Relaxed point defects in Re5B6 (Cmmm)

Each is one defect in a periodic cell, named by the atoms that it adds and removes. Nearby atoms may have rearranged, and its site needn't be the most stable one. Unless it was free, the lattice is the bulk crystal's, which may come from another functional.

Cu in place of one Re atom (B54CuRe44), relaxed in r2SCAN:
99
Lattice="8.7628 0 -3.4637 0 0 10.3911 1.4605 -10.4863 -3.4637" pbc="T T T"
B 8.734 -9.605 -5.166
B 7.268 -8.565 -5.205
Re 5.837 -8.096 -3.464
Re 8.659 -8.096 -3.476
B 7.321 -4.671 -3.451
B 8.764 -5.79 -3.43
B 5.845 -5.738 -3.442
Re 7.364 -2.391 -3.445
Re 1.461 -10.476 -3.077
B 5.828 -9.588 -1.909
B 4.324 -0.924 -1.881
Re 4.508 -6.313 -1.751
B 5.829 -1.899 -1.774
B 7.28 -0.925 -1.75
B 2.955 -9.582 -1.718
B 8.741 -9.491 -1.72
B 4.407 -8.535 -1.732
B 7.278 -8.542 -1.72
Cu 1.458 -6.602 -1.687
Re 7.264 -6.364 -1.713
Re 2.78 -4.259 -1.702
Re 5.964 -4.07 -1.663
B 2.892 -2.043 -1.702
B 8.75 -1.866 -1.681
B 1.462 -8.688 -1.626
Re 8.747 -4.137 -1.624
Re 7.181 -10.402 -0.427
Re 3.007 -0.011 -0.384
Re 5.74 -0.041 -0.436
Re 3.018 -8.094 0.019
B 8.778 -5.867 -0.003
B 2.927 -5.799 0.022
B 5.821 -5.81 0.047
B 4.351 -4.706 0.04
B 7.326 -4.719 0.031
Re 4.297 -2.418 0.03
Re 8.875 -8.189 0.065
Re 5.733 -8.06 0.066
B 1.476 -4.7 0.082
Re 1.474 -2.402 0.055
Re 7.384 -2.268 0.059
Re 1.471 -10.347 0.412
B 4.364 -0.863 1.543
B 5.87 -9.609 1.574
B 7.355 -8.616 1.684
B 1.455 -8.545 1.747
Re 7.439 -6.38 1.727
Re 1.518 -6.346 1.708
Re 5.919 -4.152 1.696
B 2.897 -1.88 1.75
B 5.852 -1.874 1.668
B 8.784 -9.638 1.787
B 2.923 -9.511 1.78
B 4.368 -8.544 1.762
Re 4.269 -6.324 1.798
Re 8.652 -4.051 1.775
B 1.448 -0.903 1.762
B 7.269 -0.81 1.753
Re 2.86 -4.036 1.94
B 8.741 -1.762 1.901
Re 4.49 -10.439 3.057
Re 2.967 -0.03 3.068
Re 5.967 -8.122 3.428
B 5.867 -5.787 3.415
B 4.442 -4.671 3.447
Re 2.82 -8.171 3.54
Re 8.72 -8.148 3.524
B 2.894 -5.866 3.521
B 8.761 -5.774 3.51
B 1.421 -4.75 3.535
B 7.294 -4.649 3.511
Re 4.523 -2.329 3.454
Re 7.192 -2.322 3.475
Re 1.322 -2.271 3.561
B 5.823 -9.621 5.003
B 4.431 -0.868 5.036
B 4.369 -8.609 5.148
Re 3 -4.106 5.08
B 2.95 -1.852 5.126
Re 4.425 -6.398 5.162
Re 7.17 -6.315 5.185
Re 8.893 -4.237 5.218
Re 5.706 -4.089 5.218
B 8.79 -1.999 5.223
B 5.849 -1.91 5.235
B 7.331 -0.972 5.246
B 1.48 -0.817 5.232
B 2.931 -9.619 5.253
B 1.463 -8.613 5.329
Re 1.389 -6.308 5.293
Re 5.805 -0.063 6.572
B 2.922 -5.783 6.908
B 1.478 -4.678 6.897
Re 1.584 -2.392 6.905
Re 2.97 -8.127 6.968
B 4.355 -4.682 6.953
Re 4.29 -2.419 6.968
Re 0.04 -0.113 7.371
B 1.489 -0.977 8.696

Cu in place of one B atom (B53CuRe45), relaxed in r2SCAN:
99
Lattice="8.7628 0 -3.4637 0 0 10.3911 1.4605 -10.4863 -3.4637" pbc="T T T"
B 8.694 -9.65 -5.352
B 7.252 -8.589 -5.12
Re 7.346 -10.416 -3.772
Re 8.874 -8.113 -3.491
Re 2.983 -8.173 -3.418
B 5.756 -5.802 -3.365
B 8.757 -5.775 -3.432
B 7.251 -4.69 -3.39
Re 7.31 -2.412 -3.391
Re 5.695 -8.147 -3.348
B 8.763 -9.577 -1.904
B 7.221 -0.874 -1.888
B 1.468 -8.628 -1.789
B 7.308 -8.57 -1.784
Re 7.372 -6.34 -1.752
Re 5.7 -4.185 -1.755
B 5.777 -1.947 -1.754
B 2.89 -9.645 -1.703
B 5.857 -9.628 -1.678
Re 1.571 -6.361 -1.692
B 8.733 -1.892 -1.719
B 4.4 -0.895 -1.685
B 4.355 -8.69 -1.557
Re 4.235 -6.423 -1.632
Re 3 -4.072 -1.619
Re 8.842 -4.068 -1.584
B 2.92 -1.831 -1.615
Re 10.109 -10.434 -0.423
Re 8.641 -0.073 -0.406
Re 2.801 -8.178 0.014
Re 5.977 -8.135 0.012
Re 8.703 -8.115 0.013
B 5.851 -5.822 0.017
B 8.749 -5.842 -0.001
B 1.427 -4.669 0.014
B 7.253 -4.738 -0.049
Re 1.335 -2.367 0.021
Re 4.458 -2.361 0.032
Re 7.126 -2.36 -0.038
B 2.892 -5.806 0.079
B 4.399 -4.698 0.079
Re 4.43 -10.383 0.43
Re 2.909 -0.07 0.421
Re 8.718 -4.026 1.47
B 7.29 -0.858 1.526
B 8.815 -9.601 1.562
B 8.788 -1.808 1.617
B 1.458 -8.57 1.744
Re 1.396 -6.373 1.725
Re 4.401 -6.332 1.743
Re 2.824 -4.122 1.739
B 2.913 -1.895 1.75
B 2.936 -9.515 1.788
B 5.898 -9.535 1.769
B 4.417 -8.565 1.801
B 7.36 -8.569 1.764
Re 7.424 -6.36 1.805
Re 5.975 -4.123 1.773
B 5.865 -1.926 1.759
B 1.438 -0.948 1.761
B 4.391 -0.936 1.751
Re 10.178 -10.445 3.099
Re 5.915 -0.081 3.075
B 4.412 -4.732 3.42
Re 7.501 -2.393 3.442
Re 2.959 -8.134 3.51
Re 5.889 -8.133 3.526
B 2.951 -5.825 3.468
B 5.898 -5.842 3.474
B 1.523 -4.72 3.485
B 7.431 -4.685 3.468
Re 1.621 -2.291 3.524
Re 4.304 -2.321 3.461
Re 8.671 -8.077 3.607
B 8.668 -5.936 3.663
Re 4.406 -10.466 3.937
Re 5.865 -4.069 5.05
B 7.384 -0.879 5.005
Re 1.437 -6.366 5.144
Re 3.067 -4.109 5.133
B 5.901 -1.862 5.083
B 2.893 -9.56 5.208
B 1.458 -8.549 5.201
B 8.772 -1.952 5.215
B 4.456 -0.86 5.177
B 1.49 -0.811 5.222
B 5.829 -9.57 5.281
B 4.378 -8.612 5.268
Re 4.461 -6.358 5.268
Re 8.634 -4.182 5.31
B 2.975 -1.796 5.279
Re 7.13 -6.41 5.357
Re 5.997 -0.018 6.493
B 2.967 -5.934 6.928
B 4.317 -4.673 6.939
Cu 1.422 -4.62 6.893
Re 4.426 -2.324 6.905
Re 1.453 -2.185 6.932
B 1.44 -0.882 8.708
